Relaxed structures from a DFT study of interstitial H in amorphous Ga-Zn oxide (Ga:Zn = 1:5)

They can include metastable forms and reference structures, such as a clean host or a free molecule. Learned potentials proposed many of the starting structures, and made any amorphous part.

A periodic cell (Ga12HO78Zn60, charge -1), relaxed in r2SCAN:
151
Lattice="12.2873 0 0 0 12.2873 0 0 0 12.2873" pbc="T T T"
Zn 8.362 0.613 0.131
Zn 11.35 5.882 0.101
O 7.131 8.618 0.084
Zn 9.983 3.368 0.161
Zn 11.466 0.858 0.284
Zn 2.362 12.038 0.312
O 9.757 7.071 0.377
O 0.951 6.281 0.458
O 4.96 10.967 0.534
Zn 3.783 9.589 0.706
O 3.642 1.15 0.925
O 4.133 6.06 1.018
O 8.605 2.328 1.069
O 12.228 8.895 1.072
O 1.645 3.43 1.227
Zn 8.71 5.59 1.172
Zn 2.393 5.196 1.311
Zn 9.268 10.311 1.292
O 10.663 11.621 1.327
O 7.704 11.501 1.365
O 10.6 4.719 1.528
Zn 5.503 4.779 1.735
Zn 1.39 7.692 1.659
Zn 10.68 7.961 1.855
O 7.098 6.016 2.039
Zn 7.181 8.065 1.968
O 2.953 8.626 2.026
Zn 12.162 10.59 1.999
Zn 4.66 12.153 2
O 1.649 11.419 2.053
O 11.798 1.586 2.217
Zn 12.152 3.475 2.205
Zn 2.914 2.362 2.25
O 9.006 8.826 2.565
Zn 4.221 7.209 2.701
O 5.572 8.603 2.808
O 4.361 3.537 2.941
Zn 10.444 0.316 3.049
O 5.937 0.917 3.018
Zn 8.534 2.596 3.013
O 2.387 6.193 3.132
Zn 0.843 0.504 3.243
Ga 7.362 12.022 3.154
Zn 2.397 10.051 3.26
O 11.131 7.045 3.546
O 8.749 0.751 3.721
O 7.013 3.586 3.682
Zn 10.513 5.159 3.706
O 3.986 11.154 3.651
O 0.215 4.479 3.836
O 11.794 11.375 3.809
Ga 5.59 2.491 3.918
O 2.264 1.604 3.957
O 10.009 3.338 4.035
Zn 7.021 5.519 4.002
Zn 3.539 4.926 4.139
Zn 0.708 6.417 4.111
Ga 5.214 9.809 4.127
O 5.124 6.047 4.303
Zn 9.463 8.016 4.295
O 6.869 10.653 4.314
O 1.413 8.971 4.503
O 8.644 6.278 4.717
Zn 1.168 3.095 4.803
Zn 3.22 0.216 5.03
Zn 0.337 10.348 5.24
O 4.51 8.856 5.546
O 4.963 1.978 5.609
Ga 10.388 2.458 5.558
O 2.709 4.054 5.643
O 1.254 12.061 5.947
Zn 4.968 6.985 5.996
Zn 7.591 10.206 6.037
O 12.166 2.365 6.062
O 0.725 6.577 6.055
Zn 2.282 8.271 6.086
O 9.087 8.849 6.093
O 10.201 0.652 6.217
O 4.173 11.572 6.53
O 8.884 2.849 6.633
Zn 8.255 6.736 6.566
Ga 3.795 2.948 6.705
Ga 11.906 0.188 6.819
Zn 5.627 0.494 6.89
Zn 11.395 6.504 6.86
O 11.607 10.573 6.897
O 7.435 12.024 6.904
Zn 1.995 5.379 6.984
O 3.28 6.848 7.086
Ga 8.677 1.035 7.228
O 6.463 6.601 7.204
Zn 4.628 9.785 7.287
Ga 10.218 9.52 7.414
Zn 2.384 11.494 7.424
O 2.68 1.766 7.547
O 9.767 5.819 7.528
O 6.622 9.425 7.6
O 2.075 9.54 7.556
Zn 0.833 2.49 7.816
Ga 9.21 4.038 8.035
O 4.381 4.07 8.012
O 11.219 8.1 8.103
Zn 5.965 5.006 8.315
O 1.28 4.277 8.415
O 12.109 0.891 8.562
Zn 0.517 9.194 8.62
O 5.48 1.052 8.742
O 10.697 3.373 8.825
Zn 6.185 7.854 8.822
O 9.422 10.45 8.781
Zn 7.482 10.589 8.784
O 7.668 4.333 8.897
O 8.519 1.319 9.025
Zn 3.214 7.38 8.979
O 4.446 8.911 9.096
Zn 3.608 1.167 9.227
Zn 10.326 6.847 9.35
O 2.607 11.767 9.336
Zn 3.016 4.094 9.46
Ga 6.903 0.839 9.849
Zn 10.402 1.699 9.813
Zn 12.079 4.121 9.928
O 8.579 7.393 9.912
O 5.916 6.289 10.009
Zn 3.106 9.981 9.972
Zn 0.79 12.172 9.952
O 1.529 8.243 10.063
O 12.029 10.466 10.152
Zn 7.736 5.631 10.341
O 3.096 5.884 10.263
O 11.621 5.974 10.447
Ga 10.21 10.871 10.421
O 7.134 11.355 10.443
O 3.217 2.504 10.599
Zn 1.298 6.44 10.799
H 1.162 4.12 10.939
O 9.939 0.267 11.142
O 11.347 2.623 11.429
Zn 4.709 5.755 11.44
O 6.626 1.523 11.524
Zn 0.661 9.362 11.549
Ga 8.701 8.174 11.561
O 0.951 0.719 11.693
Zn 1.432 2.626 11.681
O 9.648 9.718 11.714
O 8.54 4.627 11.76
O 2.409 10.24 11.761
Zn 4.658 2.197 11.899
Zn 7.244 3.256 12.124
Zn 6.634 10.496 12.118
O 5.46 3.969 12.235

A periodic cell (Ga12HO78Zn60, charge -1), relaxed in HSE06:
151
Lattice="12.2873 0 0 0 12.2873 0 0 0 12.2873" pbc="T T T"
Zn 8.353 0.619 0.133
Zn 11.361 5.888 0.094
O 7.151 8.627 0.091
Zn 9.966 3.364 0.161
Zn 11.466 0.856 0.269
Zn 2.362 12.034 0.307
O 9.771 7.071 0.389
O 0.958 6.286 0.457
O 4.967 10.947 0.559
Zn 3.775 9.578 0.683
O 3.652 1.139 0.921
O 4.141 6.059 1.028
O 8.595 2.329 1.076
Zn 8.707 5.598 1.15
O 12.242 8.883 1.096
O 1.685 3.424 1.208
Zn 2.397 5.204 1.303
Zn 9.262 10.316 1.286
O 10.67 11.611 1.319
O 7.705 11.507 1.371
O 10.619 4.704 1.509
Zn 5.505 4.777 1.742
Zn 1.399 7.677 1.693
Zn 10.685 7.957 1.875
O 7.105 6.016 2.038
Zn 7.187 8.068 1.972
O 2.966 8.624 2.024
Zn 12.166 10.591 1.997
O 1.657 11.406 2.046
Zn 4.664 12.146 2.008
Zn 12.197 3.455 2.149
O 11.803 1.579 2.201
Zn 2.936 2.353 2.248
O 9.022 8.831 2.568
Zn 4.233 7.216 2.7
O 5.587 8.603 2.827
Zn 10.449 0.312 3.031
O 5.936 0.916 3.033
Zn 8.527 2.592 3.027
O 4.358 3.537 2.951
O 2.357 6.204 3.12
Zn 0.845 0.497 3.219
Ga 7.362 12.026 3.157
Zn 2.412 10.042 3.257
Zn 10.574 5.108 3.633
O 11.115 7.006 3.554
O 8.755 0.744 3.711
O 7.001 3.591 3.67
O 3.99 11.15 3.662
O 0.242 4.433 3.799
O 11.798 11.383 3.802
O 2.266 1.589 3.945
Ga 5.59 2.493 3.92
Zn 7 5.524 4
O 9.995 3.342 4.055
Zn 3.521 4.933 4.123
Zn 0.694 6.369 4.13
Ga 5.221 9.811 4.132
O 5.097 6.054 4.3
Zn 9.437 8.002 4.3
O 6.867 10.664 4.318
O 1.419 8.996 4.521
Zn 1.178 3.066 4.806
O 8.561 6.332 4.753
Zn 3.212 0.203 5.035
Zn 0.329 10.368 5.239
O 4.978 2.003 5.616
Ga 10.386 2.467 5.572
O 2.707 4.054 5.635
O 4.517 8.866 5.551
Zn 4.949 6.989 5.998
Zn 7.603 10.219 6.037
O 1.248 12.074 5.956
O 12.16 2.373 6.063
O 0.701 6.551 6.055
Zn 2.279 8.291 6.1
O 9.101 8.881 6.094
O 10.202 0.669 6.227
O 4.175 11.579 6.542
O 8.879 2.852 6.636
Zn 8.223 6.746 6.595
Ga 3.798 2.963 6.699
Ga 11.9 0.193 6.826
Zn 5.629 0.51 6.886
Zn 11.372 6.521 6.862
O 11.599 10.588 6.894
O 7.44 12.037 6.904
Zn 1.986 5.374 6.977
O 3.257 6.854 7.087
Ga 8.677 1.045 7.229
O 6.429 6.613 7.224
Zn 4.661 9.795 7.285
Ga 10.223 9.533 7.415
Zn 2.383 11.483 7.419
O 2.689 1.778 7.532
O 9.75 5.827 7.535
O 6.636 9.434 7.611
O 2.057 9.543 7.582
Zn 0.841 2.486 7.805
Ga 9.199 4.044 8.031
O 4.373 4.079 8.006
O 11.211 8.108 8.102
Zn 5.954 5.014 8.33
O 1.275 4.273 8.413
O 12.111 0.893 8.561
Zn 0.504 9.185 8.646
O 5.489 1.06 8.739
O 10.681 3.374 8.812
Zn 6.162 7.859 8.83
O 9.438 10.45 8.793
Zn 7.507 10.608 8.777
O 7.661 4.336 8.891
O 8.518 1.313 9.024
Zn 3.204 7.379 8.981
O 4.438 8.909 9.091
Zn 3.614 1.169 9.203
Zn 10.329 6.848 9.349
O 2.602 11.778 9.329
Zn 3.006 4.091 9.453
Ga 6.904 0.84 9.845
Zn 10.395 1.701 9.81
Zn 12.059 4.114 9.922
O 8.595 7.385 9.94
Zn 3.089 9.988 9.942
Zn 0.789 12.17 9.949
O 5.916 6.292 10.024
O 1.524 8.232 10.073
O 12.032 10.464 10.169
Zn 7.735 5.631 10.332
O 3.099 5.877 10.267
O 11.625 5.97 10.443
Ga 10.218 10.868 10.432
O 7.114 11.358 10.434
O 3.238 2.497 10.588
Zn 1.302 6.426 10.801
H 1.163 4.106 10.93
O 9.934 0.26 11.142
O 11.323 2.622 11.42
Zn 4.708 5.747 11.447
O 6.633 1.526 11.515
Ga 8.716 8.172 11.576
Zn 0.672 9.354 11.562
O 0.954 0.718 11.688
Zn 1.473 2.612 11.67
O 9.658 9.713 11.716
O 2.418 10.239 11.745
O 8.53 4.624 11.757
Zn 4.667 2.191 11.896
Zn 7.24 3.254 12.133
Zn 6.632 10.501 12.116
O 5.459 3.963 12.249

A periodic cell (Ga12HO78Zn60, charge -1), relaxed in r2SCAN:
151
Lattice="12.2873 0 0 0 12.2873 0 0 0 12.2873" pbc="T T T"
Zn 11.366 5.765 0.07
O 9.806 7.089 0.158
Zn 11.322 0.574 0.303
O 5.018 10.999 0.343
Zn 9.797 3.391 0.391
O 0.927 6.334 0.452
Zn 7.876 0.836 0.57
Zn 3.764 9.712 0.634
Zn 2.085 12.132 0.571
O 2.227 3.408 0.742
O 11.393 2.454 0.821
O 4.115 6.17 0.889
Zn 8.608 5.713 0.957
O 3.516 1.089 1.053
O 12.22 8.927 1.069
O 8.275 2.557 1.284
Zn 2.35 5.234 1.259
Zn 9.263 10.39 1.286
O 7.634 11.5 1.496
Zn 5.42 4.855 1.599
O 10.358 4.95 1.582
O 10.639 11.697 1.648
Zn 10.667 7.868 1.718
Zn 1.341 7.715 1.777
Zn 4.797 12.175 1.82
O 7.018 5.998 1.909
Zn 7.231 8.061 1.883
O 2.921 8.742 1.935
Zn 2.775 2.44 2.344
Zn 12.014 10.435 2.265
O 9.02 8.793 2.404
O 1.346 11.517 2.393
Zn 11.607 3.132 2.618
Zn 4.194 7.286 2.555
O 5.593 8.618 2.648
O 4.414 3.588 2.863
O 2.379 6.283 3.03
O 5.901 0.93 3.064
Zn 8.542 2.674 3.226
O 0.788 4.123 3.331
Zn 2.454 10.114 3.258
Ga 7.325 12.034 3.309
O 11.217 7.074 3.461
O 4.124 11.116 3.492
Zn 10.021 5.487 3.586
Zn 10.361 12.148 3.636
O 8.69 0.789 3.85
O 11.592 1.399 3.817
Zn 0.957 0.422 3.909
Ga 5.626 2.584 3.881
Zn 6.956 5.609 3.902
Zn 0.599 6.012 3.909
O 10.137 3.58 3.963
O 7.06 3.655 3.981
Zn 3.525 4.992 4.032
Ga 5.272 9.723 4.043
O 11.012 10.283 4.016
O 2.513 1.587 4.052
O 5.083 6.141 4.192
Zn 9.84 8.557 4.2
O 6.92 10.538 4.3
O 1.489 8.987 4.445
O 8.588 6.472 4.498
Zn 3.823 0.31 4.787
Zn 1.346 3.075 4.843
Ga 10.723 2.37 5.311
Zn 0.211 10.071 5.284
O 4.536 8.844 5.489
O 5.025 1.931 5.56
O 2.871 4.103 5.622
O 0.737 6.388 5.827
O 1.015 11.965 5.785
Zn 4.985 6.965 5.938
Zn 2.375 8.235 5.952
Zn 7.639 10.157 6.046
O 10.374 0.548 6.12
O 9.129 8.792 6.105
O 12.263 2.88 6.157
Zn 8.325 6.777 6.386
O 4.247 11.585 6.443
O 9.167 2.786 6.452
O 7.529 12.052 6.589
Ga 3.855 2.906 6.656
Zn 11.453 6.396 6.721
Zn 5.765 0.438 6.855
Zn 1.985 5.356 6.915
Ga 8.773 1.02 6.963
Ga 11.864 12.218 6.954
O 6.519 6.59 7.091
O 3.282 6.839 7.05
O 11.676 10.368 7.062
Zn 2.408 11.567 7.184
Zn 4.553 9.774 7.254
O 2.721 1.692 7.446
O 9.81 5.774 7.386
O 2.162 9.575 7.393
Ga 10.236 9.317 7.492
O 6.596 9.42 7.56
Zn 0.889 2.456 7.802
Ga 9.334 3.979 7.872
O 4.506 3.953 7.999
O 11.362 7.949 8.05
Zn 6.071 4.965 8.168
O 1.36 4.273 8.42
O 12.161 0.847 8.526
Zn 0.613 9.224 8.542
O 5.629 0.93 8.704
O 7.768 4.287 8.724
Zn 6.141 7.811 8.721
O 8.628 1.163 8.789
O 9.432 10.32 8.785
Zn 3.191 7.442 8.919
Zn 7.49 10.364 8.864
Zn 3.766 0.997 9.043
O 10.666 3.399 8.992
O 4.443 8.949 9.101
O 2.578 11.747 9.187
Zn 3.107 4.204 9.335
Zn 10.428 6.726 9.285
Zn 10.416 1.61 9.558
Ga 7.099 0.761 9.782
O 8.69 7.408 9.783
Zn 12.25 4.078 9.932
O 5.988 6.249 9.902
Zn 3.086 10.04 10.014
Zn 0.842 12.168 10.014
Zn 7.865 5.622 10.14
O 1.636 8.358 10.052
O 12.076 10.439 10.098
O 3.089 5.926 10.213
O 3.229 2.432 10.335
O 11.745 5.945 10.407
Ga 10.27 10.897 10.351
O 7.274 11.297 10.425
H 2.292 2.233 10.52
Zn 1.327 6.556 10.819
O 10.225 0.337 10.971
Zn 4.735 5.878 11.344
O 6.92 1.553 11.385
Ga 8.786 8.245 11.422
O 8.538 4.568 11.628
Zn 0.648 9.418 11.582
O 0.832 0.794 11.72
O 9.662 9.837 11.707
O 2.314 10.444 11.806
Zn 0.655 2.87 11.918
Zn 7.079 3.355 11.913
O 5.295 3.983 12.1
Zn 6.694 10.428 12.055
Zn 3.938 2.626 12.203
O 7.189 8.575 12.245

A periodic cell (Ga12HO78Zn60, charge -1), relaxed in HSE06:
151
Lattice="12.2873 0 0 0 12.2873 0 0 0 12.2873" pbc="T T T"
Zn 11.364 5.77 0.059
O 9.801 7.101 0.148
Zn 11.312 0.574 0.3
Zn 9.784 3.388 0.437
O 0.925 6.336 0.441
O 5.043 10.966 0.374
Zn 7.843 0.845 0.59
Zn 3.767 9.692 0.618
Zn 2.091 12.125 0.569
O 11.383 2.445 0.842
O 2.23 3.403 0.756
Zn 8.602 5.724 0.939
O 4.111 6.179 0.889
O 3.524 1.082 1.048
O 12.224 8.929 1.065
Zn 2.344 5.235 1.249
O 8.262 2.553 1.315
Zn 9.239 10.392 1.265
O 7.633 11.513 1.514
Zn 5.409 4.868 1.597
O 10.343 4.964 1.576
O 10.626 11.686 1.642
Zn 10.663 7.874 1.707
Zn 1.347 7.713 1.764
Zn 4.8 12.169 1.818
O 7.015 6.007 1.901
Zn 7.215 8.08 1.863
O 2.923 8.742 1.936
Zn 2.795 2.427 2.347
Zn 12.009 10.44 2.255
O 9.017 8.796 2.394
O 1.341 11.514 2.397
Zn 11.61 3.103 2.642
Zn 4.191 7.289 2.559
O 5.597 8.614 2.681
O 4.417 3.588 2.869
O 2.364 6.277 3.02
O 5.902 0.937 3.062
Zn 2.45 10.113 3.249
Zn 8.531 2.661 3.262
O 0.786 4.106 3.337
Ga 7.318 12.039 3.304
O 11.214 7.067 3.446
O 4.119 11.12 3.502
Zn 10.016 5.475 3.575
Zn 10.347 12.141 3.617
O 11.581 1.372 3.834
Zn 0.958 0.416 3.92
O 8.674 0.771 3.901
Ga 5.623 2.585 3.881
Zn 6.948 5.608 3.889
Zn 0.595 5.997 3.911
O 10.138 3.563 3.973
O 7.05 3.653 3.995
Zn 3.519 4.996 4.024
Ga 5.261 9.734 4.05
O 11.017 10.279 4.009
O 2.512 1.577 4.056
O 5.074 6.142 4.195
Zn 9.858 8.546 4.181
O 6.889 10.577 4.327
O 8.585 6.449 4.496
O 1.513 9.003 4.472
Zn 3.826 0.309 4.802
Zn 1.349 3.072 4.851
Ga 10.716 2.347 5.32
Zn 0.21 10.076 5.277
O 4.545 8.852 5.501
O 5.037 1.928 5.562
O 2.881 4.096 5.612
O 0.707 6.335 5.822
O 1.023 11.96 5.798
Zn 4.991 6.964 5.943
Zn 2.433 8.291 5.971
Zn 7.633 10.092 6.017
O 9.152 8.783 6.09
O 10.37 0.534 6.153
O 12.261 2.84 6.151
Zn 8.33 6.745 6.38
O 9.155 2.757 6.457
O 4.266 11.587 6.462
Ga 3.867 2.914 6.651
Zn 11.445 6.377 6.737
O 7.546 11.965 6.77
Zn 5.774 0.451 6.869
Zn 1.996 5.362 6.894
Ga 8.783 0.999 6.999
O 3.28 6.848 7.048
Ga 11.872 12.208 6.959
O 6.526 6.59 7.087
O 11.687 10.359 7.056
Zn 2.422 11.554 7.195
Zn 4.614 9.779 7.271
O 2.734 1.705 7.436
O 9.8 5.751 7.388
O 2.168 9.581 7.437
Ga 10.245 9.316 7.478
O 6.621 9.406 7.566
Zn 0.899 2.455 7.793
Ga 9.321 3.959 7.873
O 4.503 3.978 7.978
O 11.351 7.943 8.043
Zn 6.073 4.98 8.172
O 1.36 4.277 8.402
O 12.173 0.838 8.523
Zn 0.604 9.208 8.552
O 5.624 1.02 8.693
O 7.76 4.274 8.721
Zn 6.195 7.83 8.739
Zn 7.548 10.585 8.684
O 8.62 1.198 8.813
O 9.468 10.334 8.768
Zn 3.212 7.448 8.921
Zn 3.76 1.022 9.041
O 10.662 3.394 8.978
O 4.461 8.948 9.11
O 2.587 11.767 9.194
Zn 3.101 4.212 9.314
Zn 10.422 6.724 9.281
Zn 10.432 1.608 9.558
Ga 7.073 0.82 9.789
O 8.688 7.388 9.79
Zn 12.242 4.08 9.921
O 5.995 6.255 9.904
Zn 3.081 10.043 9.982
Zn 0.845 12.17 10.02
Zn 7.859 5.602 10.14
O 1.637 8.349 10.055
O 12.086 10.432 10.105
O 3.094 5.925 10.206
O 3.216 2.451 10.334
Ga 10.286 10.889 10.343
O 7.201 11.333 10.339
O 11.741 5.947 10.398
H 2.279 2.271 10.506
Zn 1.328 6.543 10.807
O 10.24 0.325 10.959
Zn 4.731 5.874 11.338
O 6.898 1.563 11.408
Ga 8.777 8.247 11.41
O 8.529 4.558 11.635
Zn 0.672 9.414 11.58
O 0.827 0.776 11.735
O 9.628 9.847 11.683
O 2.336 10.437 11.797
Zn 0.649 2.858 11.937
Zn 7.07 3.359 11.943
Zn 6.665 10.424 11.937
O 5.288 3.988 12.111
Zn 3.922 2.633 12.197
O 7.183 8.589 12.225

A periodic cell (Ga12O78Zn60), relaxed in r2SCAN:
150
Lattice="12.2873 0 0 0 12.2873 0 0 0 12.2873" pbc="T T T"
Zn 9.936 3.422 0.234
Zn 11.396 5.81 0.158
O 9.812 7.079 0.204
Zn 8.318 0.7 0.251
O 5.027 10.969 0.335
Zn 11.332 0.656 0.377
O 11.65 2.614 0.528
O 0.95 6.333 0.503
Zn 2.156 11.993 0.601
Zn 3.85 9.631 0.693
O 2.366 3.461 0.815
O 4.137 6.163 0.934
O 3.512 1.073 0.991
Zn 8.639 5.665 1
O 12.221 8.933 1.091
O 8.562 2.409 1.169
Zn 2.365 5.255 1.376
Zn 9.27 10.379 1.35
O 7.684 11.543 1.415
Zn 5.448 4.848 1.63
O 10.409 4.899 1.593
O 10.64 11.732 1.664
Zn 1.336 7.74 1.835
Zn 10.664 7.892 1.758
Zn 4.844 12.198 1.761
O 7.055 5.999 1.94
Zn 7.232 8.055 1.902
O 2.934 8.721 1.985
Zn 12.017 10.456 2.279
Zn 2.917 2.401 2.36
O 1.357 11.511 2.418
Zn 11.617 3.208 2.489
O 9.021 8.79 2.455
Zn 4.213 7.272 2.616
O 5.598 8.616 2.663
O 4.464 3.591 2.92
O 5.878 0.923 3.081
Zn 8.614 2.622 3.107
O 2.412 6.289 3.12
Ga 7.344 12.056 3.21
O 0.775 4.154 3.312
Zn 2.468 10.113 3.29
O 11.221 7.07 3.484
O 4.134 11.119 3.46
Zn 10.046 5.475 3.642
Zn 10.364 12.155 3.671
O 11.603 1.424 3.754
Zn 0.968 0.44 3.925
O 8.682 0.783 3.876
Ga 5.691 2.581 3.914
O 7.143 3.628 3.861
O 10.157 3.569 3.932
Zn 7.005 5.585 3.925
Zn 0.61 6.022 3.956
Ga 5.289 9.753 4.036
O 11.026 10.295 4.035
O 2.541 1.582 4.061
Zn 3.576 4.979 4.092
O 5.136 6.121 4.24
Zn 9.859 8.565 4.245
O 6.937 10.583 4.269
O 1.484 8.986 4.466
O 8.62 6.443 4.573
Zn 3.894 0.316 4.752
Zn 1.336 3.087 4.799
Ga 10.724 2.372 5.276
Zn 0.231 10.096 5.313
O 4.548 8.857 5.48
O 5.077 1.96 5.602
O 2.863 4.067 5.644
O 0.99 12.007 5.823
O 0.695 6.337 5.88
Zn 5.024 6.995 5.958
Zn 2.43 8.289 5.962
Zn 7.609 10.14 6.011
O 10.353 0.546 6.113
O 12.262 2.861 6.15
O 9.133 8.795 6.139
Zn 8.322 6.767 6.446
O 4.263 11.583 6.413
O 9.169 2.782 6.468
Ga 3.87 2.894 6.692
Zn 11.409 6.4 6.755
O 7.49 11.998 6.755
Zn 2.04 5.365 6.901
Zn 5.708 0.449 6.962
Ga 8.744 1.014 6.957
Ga 11.829 12.218 6.98
O 6.52 6.592 7.143
O 3.289 6.862 7.055
O 11.678 10.367 7.093
Zn 2.45 11.635 7.201
Zn 4.558 9.784 7.259
O 2.166 9.628 7.389
O 2.747 1.65 7.47
O 9.811 5.729 7.49
Ga 10.225 9.334 7.532
O 6.591 9.417 7.552
Zn 0.949 2.356 7.723
Ga 9.229 3.942 7.912
O 4.412 3.986 8.051
O 11.338 7.949 8.099
Zn 5.983 4.996 8.226
O 1.357 4.215 8.386
Zn 0.628 9.229 8.532
O 12.091 0.862 8.576
Zn 7.497 10.521 8.74
O 5.484 1.01 8.783
O 8.554 1.213 8.789
O 7.678 4.271 8.755
Zn 6.159 7.848 8.759
O 9.44 10.364 8.814
Zn 3.206 7.42 8.943
O 10.516 3.367 9.145
O 4.436 8.942 9.102
O 2.588 11.753 9.217
Zn 3.613 1.152 9.272
Zn 12.042 4.415 9.319
Zn 10.414 6.786 9.376
Zn 3.06 4.116 9.473
Zn 10.321 1.521 9.586
Ga 6.996 0.812 9.792
O 8.67 7.382 9.849
O 5.959 6.273 9.935
O 1.607 8.347 10.037
Zn 3.133 10.053 10.037
Zn 0.848 12.11 9.985
O 12.029 10.444 10.146
Zn 7.81 5.593 10.186
O 3.067 5.904 10.237
Ga 10.228 10.887 10.421
O 7.247 11.33 10.376
O 2.845 2.482 10.511
O 11.771 5.901 10.469
Zn 1.372 6.61 10.908
O 10.045 0.342 11.119
O 6.934 1.506 11.441
Zn 4.732 5.867 11.385
Ga 8.752 8.228 11.481
Zn 0.655 9.426 11.597
O 8.548 4.561 11.652
O 0.792 0.572 11.762
O 9.636 9.818 11.763
O 2.371 10.34 11.836
Zn 1.237 2.444 11.96
Zn 7.156 3.267 12.041
Zn 6.723 10.468 12.028
Zn 4.009 2.623 12.109
O 5.376 3.97 12.134
O 7.161 8.589 12.277
